Relaxed surfaces of VCr2O5 (Cmcm)

Miller indices refer to the conventional cell with roughly a = 3.8 Å, b = 9.6 Å, c = 9.6 Å. A slab's termination, or an adsorbate's site, needn't be the most stable one. Unless it was free, the lattice is the bulk crystal's, which may come from another functional.

A (110) slab (12 Cr, 30 O and 6 V atoms, net moment 42 μB), relaxed in r2SCAN:
48
Lattice="5.0987 0 0 0 9.6886 0 0 0 23.7573" pbc="T T F"
O 1.108 5.655 7.309
O 1.108 8.877 7.309
O 1.653 2.422 7.611
Cr 2.483 0.503 7.94
Cr 2.483 4.341 7.94
V 1.944 7.266 7.863
O 3.351 6.021 8.122
O 3.351 8.512 8.122
O 4.235 1.117 8.436
O 4.235 3.727 8.436
V 0.373 2.422 8.836
Cr 5.012 5.444 8.865
Cr 5.012 9.089 8.865
O 0.76 7.266 9.337
O 1.403 0.637 9.463
O 1.403 4.208 9.463
O 4.645 5.49 10.781
O 4.645 9.043 10.781
O 0.15 2.422 10.978
Cr 1.059 0.572 11.377
Cr 1.059 4.272 11.377
V 0.639 7.266 11.355
O 1.851 5.977 11.735
O 1.851 8.556 11.735
O 2.779 1.133 12.022
O 2.779 3.712 12.022
V 3.991 2.422 12.403
Cr 3.572 5.416 12.38
Cr 3.572 9.117 12.38
O 4.481 7.266 12.779
O 5.084 0.645 12.976
O 5.084 4.199 12.976
O 3.228 5.481 14.294
O 3.228 9.052 14.294
O 3.87 2.422 14.42
Cr 4.717 0.6 14.893
Cr 4.717 4.244 14.893
V 4.257 7.266 14.921
O 0.395 5.961 15.321
O 0.395 8.572 15.321
O 1.28 1.177 15.636
O 1.28 3.668 15.636
Cr 2.147 5.347 15.817
Cr 2.147 9.185 15.817
V 2.686 2.422 15.894
O 2.977 7.266 16.147
O 3.522 0.811 16.448
O 3.522 4.033 16.448

A (100) slab (24 Cr, 60 O and 12 V atoms, net moment 84 μB), relaxed in r2SCAN:
96
Lattice="9.4761 0 0 0 9.6886 0 0 0 23.9784" pbc="T T F"
O 0.441 1.158 7.112
O 0.441 3.686 7.112
O 9.035 6.002 7.112
O 9.035 8.531 7.112
Cr 8.135 0.532 7.323
O 2.838 0.836 7.253
O 2.838 4.009 7.253
Cr 8.135 4.313 7.323
Cr 1.341 5.376 7.323
O 6.638 5.68 7.253
O 6.638 8.853 7.253
Cr 1.341 9.157 7.323
O 7.253 2.422 7.355
O 2.223 7.266 7.355
V 1.865 2.422 7.458
V 7.611 7.266 7.458
V 6.518 2.422 8.991
V 2.958 7.266 8.991
Cr 3.388 0.595 9.148
O 7.716 0.608 9.146
O 5.24 1.127 9.078
O 5.24 3.717 9.078
Cr 3.388 4.249 9.148
O 7.716 4.237 9.146
Cr 6.088 5.439 9.148
O 1.76 5.452 9.146
O 4.236 5.971 9.078
O 4.236 8.562 9.078
O 1.76 9.081 9.146
Cr 6.088 9.093 9.148
O 2.398 2.422 9.261
O 7.078 7.266 9.261
Cr 8.123 0.567 11.046
O 7.135 2.422 11.013
Cr 8.123 4.277 11.046
Cr 1.353 5.412 11.046
O 2.341 7.266 11.013
Cr 1.353 9.121 11.046
O 2.98 0.65 11.052
O 0.483 1.133 11.081
O 0.483 3.711 11.081
O 2.98 4.194 11.052
O 6.496 5.495 11.052
O 8.993 5.978 11.081
O 8.993 8.555 11.081
O 6.496 9.038 11.052
V 1.754 2.422 11.173
V 7.722 7.266 11.173
V 6.492 2.422 12.805
V 2.984 7.266 12.805
Cr 3.385 0.567 12.933
O 7.718 0.65 12.926
O 5.221 1.133 12.898
O 5.221 3.711 12.898
O 7.718 4.194 12.926
Cr 3.385 4.277 12.933
Cr 6.091 5.412 12.933
O 1.758 5.495 12.926
O 4.255 5.978 12.898
O 4.255 8.555 12.898
O 1.758 9.038 12.926
Cr 6.091 9.121 12.933
O 2.397 2.422 12.966
O 7.079 7.266 12.966
O 7.137 2.422 14.718
O 2.34 7.266 14.718
O 2.978 0.608 14.833
Cr 8.126 0.595 14.831
O 2.978 4.237 14.833
Cr 8.126 4.249 14.831
Cr 1.35 5.439 14.831
O 6.498 5.452 14.833
Cr 1.35 9.093 14.831
O 6.498 9.081 14.833
O 0.502 1.127 14.901
O 0.502 3.717 14.901
O 8.974 5.971 14.901
O 8.974 8.562 14.901
V 1.78 2.422 14.987
V 7.696 7.266 14.987
V 6.603 2.422 16.521
V 2.873 7.266 16.521
O 2.515 2.422 16.623
O 6.961 7.266 16.623
Cr 3.397 0.532 16.655
O 7.576 0.836 16.726
O 7.576 4.009 16.726
Cr 3.397 4.313 16.655
Cr 6.079 5.376 16.655
O 1.9 5.68 16.726
O 1.9 8.853 16.726
Cr 6.079 9.157 16.655
O 5.179 1.158 16.866
O 5.179 3.686 16.866
O 4.297 6.002 16.866
O 4.297 8.531 16.866

A (011) slab (16 Cr, 40 O and 8 V atoms, net moment 56 μB), relaxed in r2SCAN:
64
Lattice="3.7674 0 0 0 13.5523 0 0 0 28.1217" pbc="T T F"
O 0 10.099 7.422
O 1.884 12.299 7.667
V 1.884 10.571 7.819
Cr 0 8.132 7.995
O 1.884 8.404 8.11
O 0 6.31 8.346
Cr 1.884 0.266 8.731
O 1.884 2.261 8.898
O 0 0.522 9.014
Cr 0 2.511 9.329
O 1.884 10.454 9.592
O 0 8.279 9.906
O 0 4.28 10.139
V 0 6.097 10.086
Cr 1.884 8.594 10.142
O 1.884 6.568 10.63
O 1.884 13.306 10.671
V 0 0.174 11.127
O 0 1.998 11.108
Cr 1.884 11.294 11.301
O 0 11.637 11.51
O 1.884 9.467 11.851
Cr 0 3.728 11.987
O 0 5.697 12.301
O 1.884 3.937 12.353
Cr 1.884 5.952 12.657
O 0 0.156 12.929
O 1.884 11.545 13.304
Cr 0 11.884 13.522
O 1.884 7.615 13.643
V 1.884 9.418 13.666
O 0 3.087 14.013
O 0 9.864 14.109
V 1.884 3.534 14.455
O 1.884 5.337 14.479
Cr 0 1.067 14.6
O 1.884 1.406 14.818
O 0 12.795 15.192
Cr 1.884 6.999 15.465
O 0 7.254 15.821
O 1.884 9.014 15.768
Cr 0 9.224 16.134
O 1.884 3.484 16.27
O 0 1.314 16.612
Cr 1.884 1.657 16.82
O 0 10.954 17.014
V 0 12.777 16.995
O 1.884 6.383 17.492
O 1.884 13.197 17.451
Cr 1.884 4.357 17.979
V 0 6.854 18.036
O 0 8.672 17.983
O 0 4.672 18.216
O 1.884 2.497 18.53
Cr 0 10.44 18.792
O 0 12.429 19.107
O 1.884 10.69 19.224
Cr 1.884 12.685 19.391
O 0 6.641 19.776
O 1.884 4.547 20.011
Cr 0 4.819 20.127
V 1.884 2.38 20.303
O 1.884 0.652 20.455
O 0 2.852 20.7

A (010) slab (12 Cr, 30 O and 6 V atoms, net moment 42 μB), relaxed in r2SCAN:
48
Lattice="3.7674 0 0 0 9.6886 0 0 0 27.809" pbc="T T F"
O 0 5.907 7.288
O 0 8.625 7.288
Cr 0 0.502 8.275
Cr 0 4.343 8.275
V 0 7.266 8.351
O 1.884 0.68 8.536
O 1.884 4.165 8.536
O 0 2.422 9.137
O 1.884 7.266 9.128
V 1.884 2.422 9.786
O 0 5.49 9.791
O 0 9.042 9.791
Cr 1.884 5.444 10.187
Cr 1.884 9.088 10.187
O 1.884 1.117 11.048
O 1.884 3.728 11.048
O 1.884 5.976 12.017
O 1.884 8.557 12.017
Cr 1.884 0.571 12.887
Cr 1.884 4.273 12.887
O 0 0.659 13.3
O 0 4.186 13.3
V 1.884 7.266 13.301
O 1.884 2.422 13.885
O 0 7.266 13.924
V 0 2.422 14.508
O 1.884 5.503 14.509
O 1.884 9.03 14.509
Cr 0 5.415 14.922
Cr 0 9.118 14.922
O 0 1.132 15.792
O 0 3.713 15.792
O 0 5.961 16.761
O 0 8.572 16.761
Cr 0 0.6 17.622
Cr 0 4.244 17.622
O 1.884 0.646 18.018
O 1.884 4.198 18.018
V 0 7.266 18.023
O 0 2.422 18.681
O 1.884 7.266 18.672
O 0 5.524 19.273
O 0 9.009 19.273
V 1.884 2.422 19.458
Cr 1.884 5.346 19.534
Cr 1.884 9.187 19.534
O 1.884 1.063 20.521
O 1.884 3.781 20.521
